Relaxed structures from a DFT study of InMe3 adsorbed on bare rutile SnO2(110)

They can include metastable forms and reference structures, such as a clean host or a free molecule. Learned potentials proposed many of the starting structures, and made any amorphous part.

A slab (C3H9InO96Sn48), relaxed in r2SCAN+rVV10 with the first 72 atoms held:
157
Lattice="11.7086 0 0 4.0184 10.9974 0 0 0 34" pbc="T T F"
O 7.163 0.916 5
O 9.784 2.749 5
O 12.405 4.582 5
O 3.318 6.415 5
O 5.939 8.248 5
O 8.56 10.081 5
Sn 5.852 0 6.164
Sn 8.473 1.833 6.164
Sn 11.095 3.666 6.164
Sn 13.716 5.498 6.164
Sn 4.628 7.331 6.164
Sn 7.25 9.164 6.164
O 9.682 0.104 6.285
O 4.644 1.728 6.286
O 12.303 1.937 6.285
O 7.265 3.561 6.286
O 3.216 3.77 6.285
O 9.886 5.394 6.286
O 5.837 5.603 6.285
O 12.507 7.226 6.286
O 8.458 7.436 6.285
O 3.42 9.059 6.286
O 11.079 9.269 6.285
O 6.041 10.892 6.286
Sn 11.706 0 6.57
Sn 2.619 1.833 6.57
Sn 5.24 3.666 6.57
Sn 7.861 5.498 6.57
Sn 10.482 7.331 6.57
Sn 13.104 9.164 6.57
O 7.163 0.916 7.616
O 9.784 2.749 7.616
O 12.405 4.582 7.616
O 3.318 6.415 7.616
O 5.939 8.248 7.616
O 8.56 10.08 7.616
O 11.706 0 8.556
O 2.619 1.833 8.556
O 5.24 3.666 8.556
O 7.861 5.499 8.556
O 10.482 7.332 8.556
O 13.103 9.165 8.556
Sn 7.163 0.916 9.634
Sn 9.784 2.749 9.634
Sn 12.405 4.582 9.634
Sn 3.317 6.415 9.634
Sn 5.939 8.248 9.634
Sn 8.56 10.081 9.634
O 9.226 0.756 9.745
O 5.099 1.077 9.744
O 11.848 2.589 9.745
O 7.72 2.91 9.744
O 2.76 4.421 9.745
O 10.341 4.743 9.744
O 5.381 6.254 9.745
O 12.962 6.576 9.744
O 8.002 8.087 9.745
O 3.875 8.409 9.744
O 10.623 9.92 9.745
O 6.496 10.242 9.744
Sn 1.308 0.916 9.898
Sn 3.929 2.749 9.898
Sn 6.551 4.582 9.898
Sn 9.172 6.415 9.898
Sn 11.793 8.248 9.898
Sn 14.414 10.081 9.898
O 11.706 0 11.166
O 2.619 1.833 11.166
O 5.24 3.666 11.166
O 7.861 5.498 11.166
O 10.482 7.331 11.166
O 13.104 9.164 11.166
O 7.16 0.918 11.731
O 9.789 2.741 11.73
O 12.417 4.566 11.731
O 3.317 6.415 11.73
O 5.931 8.259 11.73
O 8.547 10.1 11.731
Sn 5.851 0.001 13.001
Sn 8.475 1.831 12.995
Sn 11.091 3.669 12.995
Sn 13.714 5.499 13
Sn 4.627 7.336 12.995
Sn 7.25 9.161 12.996
O 9.65 0.157 13.197
O 4.682 1.684 13.2
Sn 2.615 1.832 13.205
O 12.26 1.986 13.188
O 7.309 3.508 13.164
Sn 5.254 3.678 13.222
O 3.185 3.824 13.195
O 9.923 5.339 13.17
O 5.801 5.665 13.159
O 12.541 7.167 13.16
O 8.418 7.492 13.167
O 3.455 9.012 13.198
Sn 13.092 9.158 13.233
O 11.033 9.324 13.155
O 6.072 10.839 13.191
Sn 7.864 5.502 13.262
Sn 10.479 7.331 13.265
Sn 15.723 10.996 13.257
O 3.316 6.426 14.348
O 7.175 0.91 14.351
O 9.787 2.744 14.354
O 12.402 4.573 14.352
O 5.936 8.252 14.354
O 8.552 10.081 14.351
O 2.595 1.83 15.249
O 5.295 3.715 15.271
O 7.854 5.5 15.305
O 10.477 7.334 15.305
O 13.056 9.14 15.265
O 0.007 0.005 15.357
Sn 7.169 0.903 16.337
Sn 9.767 2.767 16.337
Sn 12.395 4.593 16.338
Sn 3.304 6.432 16.334
Sn 5.942 8.238 16.34
Sn 8.562 10.077 16.337
Sn 3.948 2.771 16.487
O 5.121 1.045 16.554
O 2.731 4.462 16.564
O 10.376 4.686 16.64
O 7.954 8.148 16.648
O 3.914 8.388 16.634
Sn 14.349 10.039 16.615
O 9.219 0.811 16.66
Sn 1.359 0.955 16.674
O 11.825 2.62 16.714
O 7.73 2.847 16.679
O 5.321 6.295 16.686
O 13 6.522 16.681
O 10.579 9.981 16.684
O 6.515 10.219 16.69
Sn 6.559 4.595 16.759
Sn 9.161 6.415 16.754
Sn 11.765 8.234 16.775
O 2.718 1.899 17.894
O 5.144 3.599 17.911
O 7.85 5.49 17.947
O 10.462 7.32 17.946
O 13.12 9.185 17.904
O 4.032 10.974 17.954
C 11.393 0.374 19.29
H 11.092 1.426 19.32
H 2.318 4.763 19.44
In 4 2.691 19.603
H 14.59 10.749 19.645
H 4.732 0.089 19.656
H 6.181 1.118 19.677
H 0.555 0.233 19.933
C 5.185 0.976 20.101
C 2.817 4.328 20.306
H 3.451 5.087 20.765
H 2.065 4.011 21.028
H 5.281 0.817 21.174
